Relaxed structures: Fm-3m RbF(100) on Fm-3m LiF(100)

1 cell of RbF(100) on 2 of LiF(100), with [01-1] along [001]; the film is strained by +0.4% and +0.4% in the plane and +0.1% along its normal. The learned potential PET-MAD placed the film on the substrate, for up to three pairs of terminations. DFT then relaxed up to 6 Å on each side of the interface, with the rest of the substrate held and the rest of the film rigid, and the same atoms of each slab alone.

The interface (25 F, 18 Li and 7 Rb atoms), relaxed in r2SCAN+rVV10:
50
Lattice="2.8046 2.8046 0 -2.8046 2.8046 0 0 0 50.4" pbc="T T F"
F -1.398 1.402 7.597
F -1.398 4.207 7.597
Li -2.803 2.803 7.679
Li 0.001 2.803 7.679
Li -1.398 1.404 9.612
F -2.802 2.804 9.623
F 0.003 2.804 9.623
Li -1.398 4.209 9.612
Li 0 0 11.612
F -1.402 1.402 11.612
F 1.402 1.402 11.612
Li 0 2.805 11.612
F 0 0 13.595
Li -1.402 1.402 13.595
Li 1.402 1.402 13.595
F 0 2.805 13.595
Li 0 0 15.578
F -1.402 1.402 15.578
F 1.402 1.402 15.578
Li 0 2.805 15.578
F 0 0 17.562
Li -1.402 1.402 17.562
Li 1.402 1.402 17.562
F 0 2.805 17.562
Li 0 2.805 19.53
Li 0 0 19.565
F -1.402 1.403 19.556
F 1.402 1.403 19.556
F 0 2.805 21.525
F 0 0.001 21.551
Li -1.402 1.403 21.552
Li 1.402 1.403 21.552
Li -0.001 2.806 23.325
F -1.402 1.403 23.652
F 1.403 1.403 23.653
Li 0.001 0.001 23.98
F -2.801 2.804 25.997
Rb 0.005 2.804 26.051
Rb -2.801 2.801 28.789
F 0.004 2.801 28.822
F -2.789 2.794 31.591
Rb 0.016 2.794 31.591
Rb -2.789 2.794 34.388
F 0.016 2.794 34.388
F -2.789 2.794 37.185
Rb 0.016 2.794 37.185
Rb -2.779 2.802 39.979
F 0.014 2.797 40.009
F -2.791 2.792 42.729
Rb 0.015 2.794 42.782

The strained slab of Fm-3m RbF(100) alone (7 F and 7 Rb atoms), relaxed in r2SCAN+rVV10:
14
Lattice="2.8046 2.8046 0 -2.8046 2.8046 0 0 0 30.24" pbc="T T F"
Rb 0.032 2.785 6.725
F -2.774 2.784 6.778
Rb -2.772 2.785 9.534
F 0.031 2.785 9.504
F -2.771 2.784 12.325
Rb 0.033 2.784 12.325
Rb -2.771 2.784 15.122
F 0.033 2.784 15.122
F -2.771 2.784 17.918
Rb 0.033 2.784 17.918
Rb -2.762 2.792 20.712
F 0.032 2.787 20.742
F -2.773 2.782 23.463
Rb 0.032 2.784 23.515
